Relaxed surfaces of In15SnO24 (R-3)

Miller indices refer to the conventional cell with roughly a = 14.4 Å, c = 8.9 Å. A slab's termination, or an adsorbate's site, needn't be the most stable one. Unless it was free, the lattice is the bulk crystal's, which may come from another functional.

A (0001) slab with O added as an adsorbate (45 In, 73 O and 3 Sn atoms), relaxed in RPBE with the first 74 atoms held:
121
Lattice="14.6871 0 0 7.3436 12.7194 0 0 0 22.4707" pbc="T T F"
O 1.694 0.896 5.967
O 13.064 1.019 5.967
O 7.273 10.804 5.967
O 14.936 4.167 6.326
O 16.354 7.282 6.348
O 12.817 7.634 6.348
O 10.828 10.42 6.326
O 14.89 10.522 6.348
O 18.297 10.851 6.326
O 9.285 0.841 6.423
O 3.43 4.257 6.423
O 9.316 7.621 6.423
Sn 0 0 6.843
In 14.48 6.25 6.767
In 16.722 9.415 6.767
In 12.86 9.774 6.767
In 13.211 2.995 6.928
In 20.175 9.944 6.928
In 10.675 12.5 6.928
In 11.272 0.172 7.045
In 1.857 2.871 7.045
In 18.212 6.306 7.027
In 11.042 6.514 7.027
In 8.902 9.676 7.045
In 14.807 12.619 7.027
In 9.155 2.813 7.24
In 5.202 3.385 7.24
In 7.674 6.522 7.24
O 6.969 2.18 7.306
O 9.315 4.945 7.306
O 5.747 5.594 7.306
O 12.623 5.061 7.549
O 18.68 8.402 7.549
O 12.758 11.977 7.549
O 3.716 1.752 7.783
O 11.312 2.342 7.783
O 7.003 8.626 7.783
O 14.728 1.842 8.063
O 8.918 11.764 8.063
O 20.416 11.834 8.063
O 14.728 6.598 8.948
O 13.037 9.385 8.948
O 16.296 9.455 8.948
O 18.093 6.119 9.232
O 10.94 6.71 9.232
O 15.029 12.61 9.232
O 10.709 0.016 9.392
O 8.96 2.925 9.425
O 2.003 3.437 9.392
O 5.397 3.497 9.425
O 7.674 6.297 9.425
O 9.319 9.266 9.392
In 7.026 2.003 9.784
In 9.439 5.083 9.784
In 5.565 5.633 9.784
In 12.817 5.57 9.752
In 18.142 8.315 9.752
In 13.102 11.554 9.752
In 3.672 2.12 9.985
In 11.015 2.12 9.985
In 7.344 8.48 9.985
Sn 14.687 8.48 9.985
In 15.004 2.236 10.187
In 16.272 5.405 10.219
In 11.232 8.644 10.219
In 9.122 11.326 10.187
In 16.557 11.39 10.219
In 19.935 11.876 10.187
O 1.947 0.743 10.546
O 13.07 1.315 10.546
O 7.013 10.662 10.546
O 5.341 0.803 10.579
O 11.322 4.224 10.579
O 5.368 7.693 10.579
O 14.339 4.414 10.687
O 18.382 10.211 10.687
O 11.34 10.814 10.687
O 13.092 7.5 11.001
O 16.333 7.588 11.001
O 14.636 10.351 11.001
O 7.269 2.414 11.891
O 8.962 5.088 11.891
O 5.8 5.218 11.891
O 10.652 1.898 12.146
O 3.662 2.546 12.146
O 7.718 8.275 12.145
O 15.188 2.341 12.408
O 16.632 5.065 12.399
O 10.757 8.503 12.399
O 9.12 11.115 12.408
O 16.672 11.871 12.399
O 19.753 11.983 12.408
In 1.886 0.675 12.826
In 13.16 1.296 12.826
In 6.985 10.748 12.826
In 5.398 1.396 12.922
In 10.779 3.977 12.922
In 14.549 4.366 12.887
In 5.854 7.347 12.922
In 18.319 10.417 12.887
In 11.193 10.656 12.887
In 8.784 1.25 12.997
In 4.035 4.487 12.997
In 9.213 6.981 12.997
Sn 7.344 4.24 13.128
In 16.541 7.188 13.175
In 12.642 7.52 13.175
In 14.879 10.73 13.175
O 12.779 3.315 13.516
O 20.114 9.409 13.516
O 11.169 12.714 13.517
O 7.035 0.088 13.603
O 11.094 6.049 13.603
O 14.481 6.444 13.597
O 3.902 6.583 13.603
O 16.554 9.318 13.598
O 13.028 9.676 13.598
O 0 0 13.729
O 8.944 3.204 14.01
O 5.646 3.372 14.01
O 7.441 6.144 14.01

A (0001) slab (45 In, 72 O and 3 Sn atoms), relaxed in RPBE with the first 74 atoms held:
120
Lattice="14.6871 0 0 7.3436 12.7194 0 0 0 22.4707" pbc="T T F"
O 1.694 0.896 5.967
O 13.064 1.019 5.967
O 7.273 10.804 5.967
O 14.936 4.167 6.326
O 16.354 7.282 6.348
O 12.817 7.634 6.348
O 10.828 10.42 6.326
O 14.89 10.522 6.348
O 18.297 10.851 6.326
O 9.285 0.841 6.423
O 3.43 4.257 6.423
O 9.316 7.621 6.423
Sn 0 0 6.843
In 14.48 6.25 6.767
In 16.722 9.415 6.767
In 12.86 9.774 6.767
In 13.211 2.995 6.928
In 20.175 9.944 6.928
In 10.675 12.5 6.928
In 11.272 0.172 7.045
In 1.857 2.871 7.045
In 18.212 6.306 7.027
In 11.042 6.514 7.027
In 8.902 9.676 7.045
In 14.807 12.619 7.027
In 9.155 2.813 7.24
In 5.202 3.385 7.24
In 7.674 6.522 7.24
O 6.969 2.18 7.306
O 9.315 4.945 7.306
O 5.747 5.594 7.306
O 12.623 5.061 7.549
O 18.68 8.402 7.549
O 12.758 11.977 7.549
O 3.716 1.752 7.783
O 11.312 2.342 7.783
O 7.003 8.626 7.783
O 14.728 1.842 8.063
O 8.918 11.764 8.063
O 20.416 11.834 8.063
O 14.728 6.598 8.948
O 13.037 9.385 8.948
O 16.296 9.455 8.948
O 18.093 6.119 9.232
O 10.94 6.71 9.232
O 15.029 12.61 9.232
O 10.709 0.016 9.392
O 8.96 2.925 9.425
O 2.003 3.437 9.392
O 5.397 3.497 9.425
O 7.674 6.297 9.425
O 9.319 9.266 9.392
In 7.026 2.003 9.784
In 9.439 5.083 9.784
In 5.565 5.633 9.784
In 12.817 5.57 9.752
In 18.142 8.315 9.752
In 13.102 11.554 9.752
In 3.672 2.12 9.985
In 11.015 2.12 9.985
In 7.344 8.48 9.985
Sn 14.687 8.48 9.985
In 15.004 2.236 10.187
In 16.272 5.405 10.219
In 11.232 8.644 10.219
In 9.122 11.326 10.187
In 16.557 11.39 10.219
In 19.935 11.876 10.187
O 1.947 0.743 10.546
O 13.07 1.315 10.546
O 7.013 10.662 10.546
O 5.341 0.803 10.579
O 11.322 4.224 10.579
O 5.368 7.693 10.579
O 14.346 4.349 10.741
O 18.435 10.249 10.741
O 11.28 10.841 10.741
O 13.078 7.505 11.023
O 16.336 7.573 11.023
O 14.647 10.361 11.023
O 7.302 2.399 11.909
O 8.959 5.124 11.909
O 5.771 5.197 11.909
O 10.715 1.898 12.186
O 3.63 2.491 12.187
O 7.686 8.33 12.186
O 16.613 4.982 12.425
O 10.695 8.561 12.425
O 16.753 11.896 12.425
In 2.141 0.856 12.73
In 12.875 1.427 12.73
O 15.062 2.058 12.67
In 7.014 10.437 12.73
O 8.938 11.366 12.67
O 20.062 12.015 12.67
In 5.488 1.371 12.926
In 10.756 4.067 12.926
In 14.564 4.342 12.945
In 5.787 7.281 12.926
In 18.332 10.442 12.945
In 11.165 10.655 12.945
In 8.818 1.245 13.043
In 4.013 4.461 13.042
In 9.2 7.014 13.043
Sn 7.344 4.24 13.131
In 16.513 7.183 13.202
In 12.651 7.547 13.202
In 14.897 10.709 13.202
O 12.744 3.395 13.549
O 20.062 9.339 13.549
O 11.256 12.705 13.55
O 7.093 0.07 13.644
O 11.08 6.107 13.644
O 14.481 6.439 13.624
O 3.858 6.542 13.644
O 16.558 9.321 13.625
O 13.024 9.678 13.625
O 8.968 3.22 14.007
O 5.649 3.343 14.007
O 7.414 6.156 14.007

A (0001) slab with CO added as an adsorbate (1 C, 45 In, 73 O and 3 Sn atoms), relaxed in RPBE with the first 74 atoms held:
122
Lattice="14.6871 0 0 7.3436 12.7194 0 0 0 22.4707" pbc="T T F"
O 1.694 0.896 5.967
O 13.064 1.019 5.967
O 7.273 10.804 5.967
O 14.936 4.167 6.326
O 16.354 7.282 6.348
O 12.817 7.634 6.348
O 10.828 10.42 6.326
O 14.89 10.522 6.348
O 18.297 10.851 6.326
O 9.285 0.841 6.423
O 3.43 4.257 6.423
O 9.316 7.621 6.423
Sn 0 0 6.843
In 14.48 6.25 6.767
In 16.722 9.415 6.767
In 12.86 9.774 6.767
In 13.211 2.995 6.928
In 20.175 9.944 6.928
In 10.675 12.5 6.928
In 11.272 0.172 7.045
In 1.857 2.871 7.045
In 18.212 6.306 7.027
In 11.042 6.514 7.027
In 8.902 9.676 7.045
In 14.807 12.619 7.027
In 9.155 2.813 7.24
In 5.202 3.385 7.24
In 7.674 6.522 7.24
O 6.969 2.18 7.306
O 9.315 4.945 7.306
O 5.747 5.594 7.306
O 12.623 5.061 7.549
O 18.68 8.402 7.549
O 12.758 11.977 7.549
O 3.716 1.752 7.783
O 11.312 2.342 7.783
O 7.003 8.626 7.783
O 14.728 1.842 8.063
O 8.918 11.764 8.063
O 20.416 11.834 8.063
O 14.728 6.598 8.948
O 13.037 9.385 8.948
O 16.296 9.455 8.948
O 18.093 6.119 9.232
O 10.94 6.71 9.232
O 15.029 12.61 9.232
O 10.709 0.016 9.392
O 8.96 2.925 9.425
O 2.003 3.437 9.392
O 5.397 3.497 9.425
O 7.674 6.297 9.425
O 9.319 9.266 9.392
In 7.026 2.003 9.784
In 9.439 5.083 9.784
In 5.565 5.633 9.784
In 12.817 5.57 9.752
In 18.142 8.315 9.752
In 13.102 11.554 9.752
In 3.672 2.12 9.985
In 11.015 2.12 9.985
In 7.344 8.48 9.985
Sn 14.687 8.48 9.985
In 15.004 2.236 10.187
In 16.272 5.405 10.219
In 11.232 8.644 10.219
In 9.122 11.326 10.187
In 16.557 11.39 10.219
In 19.935 11.876 10.187
O 1.947 0.743 10.546
O 13.07 1.315 10.546
O 7.013 10.662 10.546
O 5.341 0.803 10.579
O 11.322 4.224 10.579
O 5.368 7.693 10.579
O 14.346 4.349 10.741
O 18.436 10.249 10.741
O 11.281 10.841 10.74
O 13.078 7.503 11.023
O 16.337 7.574 11.024
O 14.647 10.362 11.024
O 7.305 2.398 11.908
O 8.96 5.132 11.912
O 5.769 5.195 11.907
O 10.719 1.898 12.188
O 3.627 2.486 12.189
O 7.683 8.333 12.19
O 16.615 4.982 12.424
O 10.697 8.558 12.419
O 16.752 11.898 12.423
In 2.142 0.854 12.73
In 12.875 1.428 12.73
O 15.062 2.057 12.668
In 7.013 10.436 12.729
O 8.938 11.365 12.665
O 20.062 12.015 12.667
In 5.487 1.368 12.925
In 10.758 4.071 12.921
In 14.566 4.34 12.943
In 5.784 7.283 12.92
In 18.333 10.444 12.944
In 11.162 10.652 12.942
In 8.82 1.246 13.043
In 4.012 4.458 13.043
Sn 7.345 4.24 13.123
In 9.201 7.028 13.062
In 16.515 7.185 13.203
In 12.653 7.544 13.201
In 14.895 10.71 13.203
O 12.745 3.399 13.549
O 11.256 12.7 13.55
O 7.095 0.073 13.645
O 11.079 6.108 13.648
O 14.483 6.437 13.625
O 3.86 6.539 13.644
O 16.558 9.325 13.625
O 20.06 9.339 13.552
O 13.02 9.677 13.625
O 8.968 3.223 14.004
O 5.65 3.343 14.003
O 7.41 6.152 14.007
C 9.065 7.927 16.193
O 8.872 7.649 17.279

A (0001) slab with CO added as an adsorbate (1 C, 45 In, 73 O and 3 Sn atoms), relaxed in RPBE with the first 74 atoms held:
122
Lattice="14.6871 0 0 7.3436 12.7194 0 0 0 22.4707" pbc="T T F"
O 1.694 0.896 5.967
O 13.064 1.019 5.967
O 7.273 10.804 5.967
O 14.936 4.167 6.326
O 16.354 7.282 6.348
O 12.817 7.634 6.348
O 10.828 10.42 6.326
O 14.89 10.522 6.348
O 18.297 10.851 6.326
O 9.285 0.841 6.423
O 3.43 4.257 6.423
O 9.316 7.621 6.423
Sn 0 0 6.843
In 14.48 6.25 6.767
In 16.722 9.415 6.767
In 12.86 9.774 6.767
In 13.211 2.995 6.928
In 20.175 9.944 6.928
In 10.675 12.5 6.928
In 11.272 0.172 7.045
In 1.857 2.871 7.045
In 18.212 6.306 7.027
In 11.042 6.514 7.027
In 8.902 9.676 7.045
In 14.807 12.619 7.027
In 9.155 2.813 7.24
In 5.202 3.385 7.24
In 7.674 6.522 7.24
O 6.969 2.18 7.306
O 9.315 4.945 7.306
O 5.747 5.594 7.306
O 12.623 5.061 7.549
O 18.68 8.402 7.549
O 12.758 11.977 7.549
O 3.716 1.752 7.783
O 11.312 2.342 7.783
O 7.003 8.626 7.783
O 14.728 1.842 8.063
O 8.918 11.764 8.063
O 20.416 11.834 8.063
O 14.728 6.598 8.948
O 13.037 9.385 8.948
O 16.296 9.455 8.948
O 18.093 6.119 9.232
O 10.94 6.71 9.232
O 15.029 12.61 9.232
O 10.709 0.016 9.392
O 8.96 2.925 9.425
O 2.003 3.437 9.392
O 5.397 3.497 9.425
O 7.674 6.297 9.425
O 9.319 9.266 9.392
In 7.026 2.003 9.784
In 9.439 5.083 9.784
In 5.565 5.633 9.784
In 12.817 5.57 9.752
In 18.142 8.315 9.752
In 13.102 11.554 9.752
In 3.672 2.12 9.985
In 11.015 2.12 9.985
In 7.344 8.48 9.985
Sn 14.687 8.48 9.985
In 15.004 2.236 10.187
In 16.272 5.405 10.219
In 11.232 8.644 10.219
In 9.122 11.326 10.187
In 16.557 11.39 10.219
In 19.935 11.876 10.187
O 1.947 0.743 10.546
O 13.07 1.315 10.546
O 7.013 10.662 10.546
O 5.341 0.803 10.579
O 11.322 4.224 10.579
O 5.368 7.693 10.579
O 14.346 4.353 10.737
O 18.436 10.255 10.747
O 11.276 10.819 10.759
O 16.354 7.582 11.015
O 14.657 10.371 11.014
O 13.094 7.536 11.074
O 7.29 2.419 11.9
O 5.768 5.187 11.9
O 9.026 5.163 11.946
O 10.703 1.867 12.189
O 3.627 2.468 12.188
O 7.643 8.368 12.183
O 16.668 4.952 12.368
O 16.745 11.918 12.418
O 10.686 8.457 12.465
In 2.134 0.858 12.737
In 12.885 1.454 12.73
O 15.053 2.079 12.694
In 6.992 10.462 12.736
O 8.934 11.357 12.669
O 20.056 12.036 12.678
In 5.465 1.36 12.927
In 10.681 3.968 12.916
In 14.603 4.369 12.933
In 5.749 7.301 12.911
In 18.333 10.469 12.949
In 8.784 1.237 13.038
In 4.009 4.446 13.031
In 9.105 7.067 13.046
In 11.125 10.642 12.95
Sn 7.31 4.24 13.141
In 16.584 7.204 13.191
In 14.923 10.757 13.184
In 12.836 7.692 13.331
O 12.71 3.474 13.474
O 14.643 6.441 13.61
O 16.569 9.351 13.615
O 20.046 9.353 13.554
O 13.044 9.809 13.596
O 11.238 12.694 13.553
O 7.079 0.093 13.652
O 3.874 6.53 13.659
O 8.917 3.188 14.003
O 5.629 3.339 14.01
O 7.357 6.166 13.983
O 10.578 5.865 14.243
C 11.675 6.43 14.825
O 12.014 6.219 15.964

A (0001) slab with CO added as an adsorbate (1 C, 45 In, 73 O and 3 Sn atoms), relaxed in RPBE with the first 74 atoms held:
122
Lattice="14.6871 0 0 7.3436 12.7194 0 0 0 22.4707" pbc="T T F"
O 1.694 0.896 5.967
O 13.064 1.019 5.967
O 7.273 10.804 5.967
O 14.936 4.167 6.326
O 16.354 7.282 6.348
O 12.817 7.634 6.348
O 10.828 10.42 6.326
O 14.89 10.522 6.348
O 18.297 10.851 6.326
O 9.285 0.841 6.423
O 3.43 4.257 6.423
O 9.316 7.621 6.423
Sn 0 0 6.843
In 14.48 6.25 6.767
In 16.722 9.415 6.767
In 12.86 9.774 6.767
In 13.211 2.995 6.928
In 20.175 9.944 6.928
In 10.675 12.5 6.928
In 11.272 0.172 7.045
In 1.857 2.871 7.045
In 18.212 6.306 7.027
In 11.042 6.514 7.027
In 8.902 9.676 7.045
In 14.807 12.619 7.027
In 9.155 2.813 7.24
In 5.202 3.385 7.24
In 7.674 6.522 7.24
O 6.969 2.18 7.306
O 9.315 4.945 7.306
O 5.747 5.594 7.306
O 12.623 5.061 7.549
O 18.68 8.402 7.549
O 12.758 11.977 7.549
O 3.716 1.752 7.783
O 11.312 2.342 7.783
O 7.003 8.626 7.783
O 14.728 1.842 8.063
O 8.918 11.764 8.063
O 20.416 11.834 8.063
O 14.728 6.598 8.948
O 13.037 9.385 8.948
O 16.296 9.455 8.948
O 18.093 6.119 9.232
O 10.94 6.71 9.232
O 15.029 12.61 9.232
O 10.709 0.016 9.392
O 8.96 2.925 9.425
O 2.003 3.437 9.392
O 5.397 3.497 9.425
O 7.674 6.297 9.425
O 9.319 9.266 9.392
In 7.026 2.003 9.784
In 9.439 5.083 9.784
In 5.565 5.633 9.784
In 12.817 5.57 9.752
In 18.142 8.315 9.752
In 13.102 11.554 9.752
In 3.672 2.12 9.985
In 11.015 2.12 9.985
In 7.344 8.48 9.985
Sn 14.687 8.48 9.985
In 15.004 2.236 10.187
In 16.272 5.405 10.219
In 11.232 8.644 10.219
In 9.122 11.326 10.187
In 16.557 11.39 10.219
In 19.935 11.876 10.187
O 1.947 0.743 10.546
O 13.07 1.315 10.546
O 7.013 10.662 10.546
O 5.341 0.803 10.579
O 11.322 4.224 10.579
O 5.368 7.693 10.579
O 14.344 4.344 10.736
O 18.429 10.246 10.735
O 11.241 10.845 10.847
O 13.101 7.488 11.018
O 16.34 7.577 11.03
O 14.632 10.364 11.026
O 7.312 2.402 11.91
O 8.96 5.14 11.915
O 5.767 5.198 11.909
O 3.655 2.566 12.147
O 10.711 1.893 12.191
O 7.642 8.351 12.174
O 16.605 4.98 12.425
O 10.741 8.475 12.372
O 16.727 11.897 12.415
O 19.973 11.993 12.647
In 2.217 1.029 12.731
In 12.856 1.414 12.728
O 15.069 2.074 12.654
In 6.79 10.355 12.79
In 5.525 1.401 12.915
In 10.753 4.071 12.933
In 14.557 4.332 12.937
In 5.766 7.25 12.92
In 18.244 10.419 12.931
In 8.821 1.249 13.058
Sn 7.357 4.256 13.131
In 4.016 4.484 13.063
In 9.198 7.051 13.065
In 11.345 10.615 13.117
O 8.593 11.594 13.125
In 16.495 7.167 13.207
In 12.639 7.477 13.187
In 14.907 10.713 13.201
O 3.94 0.072 13.47
O 12.743 3.38 13.546
O 14.471 6.411 13.635
O 16.514 9.305 13.636
O 19.884 9.25 13.561
O 7.098 0.068 13.662
O 11.059 6.082 13.697
O 3.839 6.528 13.671
O 13.11 9.606 13.679
C 9.247 10.693 13.918
O 8.966 3.222 14.011
O 5.66 3.357 14.004
O 7.411 6.168 13.999
O 8.548 9.89 14.55
